Relaxed structures: Fm-3m TaN(100) on Pm-3m SrTl(100)

8 cells of TaN(100) on 5 of SrTl(100), with [010] along [012]; the film is strained by +2.8% and +2.8% in the plane and −0.9% along its normal. The learned potential PET-MAD placed the film on the substrate, for up to three pairs of terminations. DFT then relaxed up to 6 Å on each side of the interface, with the rest of the substrate held and the rest of the film rigid, and the same atoms of each slab alone.

The interface (48 N, 15 Sr, 48 Ta and 15 Tl atoms), relaxed in r2SCAN+rVV10:
126
Lattice="4.033 8.0661 0 -8.0661 4.033 0 0 0 38.4" pbc="T T F"
Sr -8.064 4.031 7.525
Sr -4.031 4.031 7.525
Sr 0.002 4.031 7.525
Sr -4.031 8.064 7.525
Sr 0.002 8.064 7.525
Tl -2.015 2.018 9.361
Tl -6.048 6.052 9.361
Tl -2.015 6.052 9.361
Tl 2.018 6.052 9.361
Tl -2.015 10.085 9.361
Sr 0 0 11.493
Sr -4.033 4.033 11.493
Sr 0 4.033 11.493
Sr -4.033 8.066 11.493
Sr 0 8.066 11.493
Tl -2.069 2.056 13.394
Tl 2.063 6.058 13.396
Tl -2.181 6.062 13.508
Tl -1.927 10.185 13.543
Tl -5.942 5.83 13.632
Sr -0.16 4.053 15.141
Sr 0.127 8.246 15.341
Sr -4.098 7.98 15.496
Sr -4.015 11.911 15.518
Sr -4.036 4.15 16.677
Tl 1.667 5.789 17.111
Tl -6.564 6.265 17.247
Tl -1.625 2.012 17.3
Tl -1.609 6.337 17.269
Tl -2.083 9.643 17.426
N -3.91 4.322 19.507
N 2.153 6.339 19.626
N -4.728 7.465 19.736
N 1.178 9.41 19.815
Ta -1.951 3.54 19.913
Ta 1.376 4.27 19.946
Ta -5.726 5.395 19.913
Ta -2.983 6.288 19.908
Ta 0.31 7.355 19.936
Ta 3.071 8.304 19.942
Ta -3.983 9.591 19.915
Ta -0.672 10.39 19.936
N 0.207 2.443 20.047
N -0.814 5.364 19.988
N -1.769 8.424 20.045
N -2.893 11.519 19.977
Ta -3.828 4.415 21.877
Ta 2.247 6.463 21.935
N -0.844 0.556 22.026
N -4.963 2.539 22.031
N -1.788 3.273 22.031
N 1.117 4.56 22.041
N -2.845 6.543 22.024
N 0.168 7.286 22.042
Ta -4.951 7.4 21.969
N -3.766 9.33 22.023
Ta 1.069 9.403 22.042
Ta 0.368 2.48 22.119
N -5.876 5.295 22.059
Ta -0.999 5.336 22.131
Ta -1.636 8.53 22.094
Ta -3.043 11.425 22.118
N -3.945 4.349 24.093
N 2.125 6.348 24.126
N -4.658 7.527 24.141
N -2.652 1.493 24.188
N 0.044 2.316 24.234
N -6.678 3.499 24.226
Ta -1.84 3.594 24.195
Ta 1.301 4.24 24.214
N -0.612 5.501 24.233
Ta -5.84 5.615 24.248
Ta -2.751 6.239 24.208
Ta 0.234 7.61 24.238
N -1.937 8.347 24.217
Ta 3.289 8.27 24.197
Ta -3.814 9.62 24.214
Ta -0.746 10.321 24.209
Ta 0.04 2.34 26.309
Ta -3.993 4.356 26.309
Ta -0.968 5.365 26.309
Ta 2.057 6.373 26.309
Ta -5.001 7.381 26.309
Ta -1.976 8.39 26.309
Ta 1.049 9.398 26.309
Ta -2.984 11.414 26.309
N -2.001 3.343 26.385
N 1.024 4.351 26.385
N -6.034 5.359 26.385
N -3.009 6.367 26.385
N 0.016 7.376 26.385
N 3.041 8.384 26.385
N -4.017 9.392 26.385
N -0.993 10.4 26.385
N -2.728 1.416 28.454
N 0.296 2.424 28.454
N -6.762 3.432 28.454
N -3.737 4.441 28.454
N -0.712 5.449 28.454
N 2.313 6.457 28.454
N -4.745 7.465 28.454
N -1.72 8.473 28.454
Ta -0.719 0.4 28.6
Ta -4.752 2.416 28.6
Ta -1.727 3.425 28.6
Ta 1.298 4.433 28.6
Ta -5.76 5.441 28.6
Ta -2.735 6.449 28.6
Ta 0.289 7.458 28.6
Ta -3.744 9.474 28.6
Ta 0.082 2.347 30.535
Ta -3.951 4.364 30.535
Ta -0.926 5.372 30.535
Ta 2.098 6.38 30.535
Ta -4.959 7.388 30.535
Ta -1.935 8.397 30.535
Ta 1.09 9.405 30.535
Ta -2.943 11.421 30.535
N -1.919 3.362 30.851
N 1.106 4.37 30.851
N -5.952 5.379 30.851
N -2.927 6.387 30.851
N 0.097 7.395 30.851
N 3.122 8.403 30.851
N -3.936 9.412 30.851
N -0.911 10.42 30.851

The strained slab of Fm-3m TaN(100) alone (48 N and 48 Ta atoms), relaxed in r2SCAN+rVV10:
96
Lattice="4.033 8.0661 0 -8.0661 4.033 0 0 0 25.6" pbc="T T F"
N 0.263 2.449 7.21
N -1.748 8.489 7.187
N -2.772 1.523 7.283
N -6.797 3.526 7.275
N -3.799 4.501 7.278
N -0.747 5.543 7.27
N 2.255 6.506 7.259
N -4.786 7.57 7.276
Ta -0.763 0.389 7.566
Ta -1.656 3.501 7.564
Ta 1.207 4.454 7.559
Ta -5.748 5.579 7.568
Ta -2.771 6.46 7.563
Ta 0.299 7.588 7.567
Ta -3.671 9.542 7.564
Ta -0.82 10.482 7.56
Ta 0.153 2.651 9.506
Ta -3.881 4.684 9.533
Ta -0.863 5.393 9.546
Ta 2.191 6.69 9.528
Ta -4.886 7.408 9.547
Ta -1.844 8.688 9.499
Ta -2.9 11.458 9.547
N -0.737 0.637 9.598
N -4.771 2.648 9.591
N -2.002 3.407 9.588
N 1.303 4.651 9.588
N -6.03 5.414 9.587
N -2.73 6.668 9.594
N 0.043 7.417 9.586
N -3.995 9.443 9.586
Ta 1.145 9.44 9.551
Ta -0.631 0.335 11.749
N -2.556 1.531 11.694
Ta -4.669 2.336 11.744
N 0.228 2.427 11.673
N -6.588 3.547 11.688
Ta -1.687 3.626 11.731
N -3.803 4.437 11.693
Ta 1.378 4.355 11.746
Ta -5.721 5.631 11.726
N -0.541 5.566 11.687
Ta -2.65 6.387 11.749
N 2.236 6.46 11.69
N -4.577 7.583 11.691
Ta 0.32 7.655 11.726
N -1.799 8.484 11.669
Ta -3.714 9.683 11.731
Ta 0.035 2.464 13.816
Ta -3.998 4.481 13.816
Ta -0.973 5.489 13.816
Ta 2.052 6.497 13.816
Ta -5.006 7.506 13.816
Ta -1.982 8.514 13.816
Ta 1.043 9.522 13.816
Ta -2.99 11.539 13.816
N -2.006 3.467 13.892
N 1.018 4.475 13.892
N -6.039 5.483 13.892
N -3.015 6.492 13.892
N 0.01 7.5 13.892
N 3.035 8.508 13.892
N -4.023 9.517 13.892
N -0.998 10.525 13.892
N -2.734 1.54 15.962
N 0.291 2.548 15.962
N -6.767 3.557 15.962
N -3.742 4.565 15.962
N -0.717 5.573 15.962
N 2.307 6.581 15.962
N -4.751 7.59 15.962
N -1.726 8.598 15.962
Ta -0.724 0.524 16.107
Ta -4.757 2.541 16.107
Ta -1.732 3.549 16.107
Ta 1.292 4.557 16.107
Ta -5.765 5.566 16.107
Ta -2.741 6.574 16.107
Ta 0.284 7.582 16.107
Ta -3.749 9.598 16.107
Ta 0.076 2.471 18.042
Ta -3.957 4.488 18.042
Ta -0.932 5.496 18.042
Ta 2.093 6.504 18.042
Ta -4.965 7.513 18.042
Ta -1.94 8.521 18.042
Ta 1.085 9.529 18.042
Ta -2.948 11.546 18.042
N -0.916 0.462 18.358
N -4.949 2.478 18.358
N -1.925 3.487 18.358
N 1.1 4.495 18.358
N -5.958 5.503 18.358
N -2.933 6.511 18.358
N 0.092 7.52 18.358
N -3.941 9.536 18.358

The interface (48 N, 15 Sr, 48 Ta and 15 Tl atoms), relaxed in r2SCAN+rVV10:
126
Lattice="4.033 8.0661 0 -8.0661 4.033 0 0 0 38.4" pbc="T T F"
Tl -2.008 2.014 7.349
Tl -6.041 6.046 7.349
Tl -2.008 6.046 7.349
Tl 2.025 6.047 7.349
Tl -2.008 10.08 7.349
Sr -8.06 4.034 9.307
Sr -4.027 4.034 9.307
Sr 0.006 4.034 9.307
Sr -4.027 8.067 9.307
Sr 0.006 8.067 9.307
Tl -2.012 2.018 11.261
Tl -6.045 6.051 11.261
Tl -2.012 6.051 11.261
Tl 2.021 6.051 11.261
Tl -2.012 10.084 11.261
Sr -0.014 0.049 13.168
Sr -4.058 4.018 13.225
Sr 0.048 4.017 13.175
Sr -4.003 7.984 13.227
Sr -0.01 8.117 13.295
Tl 2.113 6.025 14.98
Tl -1.966 5.878 15.19
Tl -2.19 10.206 15.236
Tl -1.894 2.202 15.262
Tl -6.159 5.902 15.345
Sr 0.331 4.37 17.1
Sr -3.802 7.838 17.074
Sr 3.631 7.943 17.144
Sr -4.093 3.899 17.154
Sr -0.154 8.219 17.204
N -2.464 4.297 19.595
N -4.332 10.501 19.608
N -5.312 3.382 19.739
N 0.581 5.264 19.711
N -6.441 6.516 19.71
N -3.35 7.424 19.704
N -1.243 1.261 19.805
N -0.289 8.307 19.833
Ta -1.524 6.16 19.904
Ta 1.727 7.071 19.913
Ta -2.457 9.641 19.911
Ta -3.075 2.331 19.956
Ta -4.535 5.454 20.024
Ta -5.343 8.352 20.018
Ta -0.43 3.361 20.066
Ta -7.26 4.543 20.066
Ta -2.337 4.219 21.943
Ta -0.28 8.174 21.921
Ta -4.319 10.307 21.928
N -3.562 2.25 22.011
Ta -5.499 3.3 21.993
Ta 0.602 5.505 21.976
Ta -6.314 6.302 22.018
N -1.504 6.335 22.006
Ta -3.463 7.36 21.97
N 1.829 7.431 22.018
N -2.265 9.226 22.003
Ta -1.435 1.369 22.056
N -0.163 3.371 22.085
N -7.545 4.357 22.092
N -4.272 5.192 22.077
N -5.511 8.402 22.069
N -5.126 3.403 24.145
N -2.387 4.378 24.124
N 0.912 5.444 24.136
N -3.12 7.457 24.132
N -0.397 8.425 24.123
N -4.444 10.394 24.115
N -1.084 1.396 24.18
Ta -3.194 2.236 24.166
Ta -0.316 3.547 24.23
Ta -7.23 4.187 24.209
Ta -4.316 5.553 24.223
N -6.436 6.334 24.17
Ta -1.175 6.315 24.217
Ta 1.7 7.571 24.22
Ta -5.21 8.287 24.218
Ta -2.314 9.57 24.2
Ta -1.484 1.213 26.28
Ta -5.517 3.23 26.28
Ta -2.492 4.238 26.28
Ta 0.533 5.247 26.28
Ta -6.525 6.255 26.28
Ta -3.501 7.263 26.28
Ta -0.476 8.271 26.28
Ta -4.509 10.288 26.28
N -3.525 2.216 26.357
N -0.5 3.224 26.357
N -7.558 4.232 26.357
N -4.534 5.241 26.357
N -1.509 6.249 26.357
N 1.516 7.257 26.357
N -5.542 8.266 26.357
N -2.517 9.274 26.357
N -1.228 1.297 28.426
N -5.261 3.314 28.426
N -2.236 4.322 28.426
N 0.788 5.33 28.426
N -6.269 6.339 28.426
N -3.245 7.347 28.426
N -0.22 8.355 28.426
N -4.253 10.372 28.426
Ta -3.251 2.298 28.571
Ta -0.227 3.306 28.571
Ta -7.285 4.315 28.571
Ta -4.26 5.323 28.571
Ta -1.235 6.331 28.571
Ta 1.79 7.339 28.571
Ta -5.268 8.348 28.571
Ta -2.243 9.356 28.571
Ta -1.443 1.221 30.507
Ta -5.476 3.237 30.507
Ta -2.451 4.245 30.507
Ta 0.574 5.253 30.507
Ta -6.484 6.262 30.507
Ta -3.459 7.27 30.507
Ta -0.434 8.278 30.507
Ta -4.467 10.295 30.507
N -3.443 2.236 30.823
N -0.419 3.244 30.823
N -7.477 4.252 30.823
N -4.452 5.26 30.823
N -1.427 6.269 30.823
N 1.598 7.277 30.823
N -5.46 8.285 30.823
N -2.435 9.293 30.823
